Relaxed surfaces of AsSn3Te2 (P-3m1)

Miller indices refer to the conventional cell with roughly a = 4.3 Å, c = 10.7 Å. A slab's termination, or an adsorbate's site, needn't be the most stable one. Unless it was free, the lattice is the bulk crystal's, which may come from another functional.

A (01-12) slab (5 As, 15 Sn and 10 Te atoms), relaxed in PBEsol:
30
Lattice="4.2646 0 0 0 12.9884 0 0 0 26.7337" pbc="T T F"
Te 2.132 6.663 7.066
Te 2.132 2.134 7.189
As 2.132 10.964 7.306
Sn 0 4.325 7.357
Sn 0 8.928 7.356
Sn 0 12.836 7.629
Sn 2.132 11.066 10.1
Sn 2.132 6.512 10.172
Te 0 4.292 10.278
Te 0 8.765 10.285
As 0 0.028 10.39
Sn 2.132 1.966 10.389
Sn 0 0.155 13.23
Te 2.132 6.359 13.298
As 2.132 2.1 13.367
Sn 0 8.595 13.367
Te 2.132 10.83 13.435
Sn 0 4.045 13.504
Sn 2.132 2.235 16.345
As 0 4.173 16.344
Te 0 8.424 16.449
Te 0 12.897 16.456
Sn 2.132 6.123 16.633
Sn 2.132 10.677 16.562
Sn 0 4.353 19.105
As 2.132 6.225 19.428
Sn 0 8.261 19.378
Sn 0 12.864 19.376
Te 2.132 2.066 19.545
Te 2.132 10.526 19.668

A (0001) slab (2 As, 6 Sn and 4 Te atoms), relaxed in PBEsol:
12
Lattice="4.2646 0 0 0 7.3865 0 0 0 24.9636" pbc="T T F"
Sn 0 0.042 7.442
Te 0 2.531 8.941
Te 2.132 6.167 8.994
Sn 2.132 1.363 10.746
Sn 0 4.862 11.168
As 0 0.048 12.399
As 2.132 3.645 12.564
Sn 2.132 6.218 13.796
Sn 0 2.33 14.217
Te 2.132 1.162 16.022
Te 0 4.913 15.97
Sn 2.132 3.652 17.522

A (01-13) slab (5 As, 15 Sn and 10 Te atoms), relaxed in PBEsol with the first 11 atoms held:
30
Lattice="4.2646 0 0 -2.1323 15.3915 0 0 0 26.5346" pbc="T T F"
Sn 2.132 1.938 11.232
As 0 0 11.468
Sn 0 13.454 11.704
Te 2.132 11.201 12.267
Sn 0 9.025 12.75
Te 2.132 6.849 13.233
Sn 0 4.596 13.796
As 2.132 2.659 14.032
Sn 0 0.721 14.268
Te 0 13.859 14.831
Sn 2.132 11.684 15.313
Te 2.147 5.538 7.172
Sn 0.012 3.634 7.838
Te 2.141 1.343 8.023
Sn 2.138 14.719 8.825
As 0.005 12.804 8.951
Sn 2.136 10.891 9.349
Te 0.003 8.603 9.637
Sn 2.133 6.43 10.077
Te 0.003 4.214 10.696
Te -0.002 9.441 15.814
Sn 2.132 7.171 16.404
As -0.001 5.269 16.582
Sn 2.13 3.258 16.747
Te -0.003 1.142 17.455
Sn -0.003 14.355 17.729
Te 2.128 12.133 18.369
Sn -0.015 9.912 18.709
As 2.132 7.793 19.092
Sn -0.001 6.024 19.285

A (01-11) slab (8 As, 24 Sn and 16 Te atoms), relaxed in PBEsol:
48
Lattice="4.2646 0 0 0 22.6078 0 0 0 28.2422" pbc="T T F"
As 0 0.173 7.267
Sn 2.132 1.675 8.011
Sn 0 13.054 8.103
Te 0 4.097 8.157
Te 2.132 15.066 8.223
Sn 2.132 6.102 8.911
Sn 0 17.54 8.906
Te 0 8.413 9.291
Te 2.132 19.643 9.257
Sn 0 21.969 9.879
Sn 2.132 10.566 10.163
As 2.132 1.137 10.699
As 0 12.497 10.785
Sn 0 3.051 11.158
Sn 2.132 14.341 11.334
Te 2.132 5.329 11.729
Te 0 16.639 11.701
Sn 0 7.573 12.158
Sn 2.132 18.835 12.276
Te 2.132 9.67 12.972
Te 0 20.884 13.01
Sn 2.132 0.524 13.47
Sn 0 11.972 13.575
As 0 2.366 14.049
As 2.132 13.764 14.193
Sn 2.132 4.159 14.667
Sn 0 15.607 14.772
Te 2.132 17.854 15.232
Te 0 6.46 15.27
Sn 0 19.904 15.966
Sn 2.132 8.557 16.084
Te 0 10.802 16.513
Te 2.132 22.1 16.541
Sn 0 1.79 16.908
Sn 2.132 13.079 17.084
As 2.132 3.633 17.457
As 0 14.994 17.543
Sn 0 5.564 18.079
Sn 2.132 16.769 18.364
Te 2.132 7.718 18.951
Te 0 19.096 18.985
Sn 0 10.029 19.331
Sn 2.132 21.199 19.336
Te 0 1.064 20.02
Sn 2.132 3.077 20.139
Te 2.132 12.034 20.085
Sn 0 14.456 20.232
As 2.132 15.958 20.975
